Relaxed surfaces of SrHfAs2 (R-3m)

Miller indices refer to the conventional cell with roughly a = 4.0 Å, c = 21.0 Å. A slab's termination, or an adsorbate's site, needn't be the most stable one. Unless it was free, the lattice is the bulk crystal's, which may come from another functional.

A (10-14) slab (10 As, 5 Hf and 5 Sr atoms), relaxed in r2SCAN+rVV10:
20
Lattice="4.0014 0 0 0 8.4031 0 0 0 27.278" pbc="T T F"
As 0 5.072 7.65
Sr 2.001 2.657 7.709
As 0 0.307 7.959
Hf 2.001 6.834 8.117
Hf 0 0.433 10.721
Sr 0 4.56 10.734
As 2.001 6.921 10.688
As 2.001 2.265 10.856
As 0 0.428 13.478
Hf 2.001 2.296 13.639
Sr 2.001 6.498 13.639
As 0 4.164 13.8
As 2.001 2.327 16.422
Sr 0 0.032 16.544
Hf 0 4.16 16.557
As 2.001 6.074 16.59
Hf 2.001 6.161 19.161
As 0 4.286 19.319
Sr 2.001 1.936 19.569
As 0 7.923 19.628
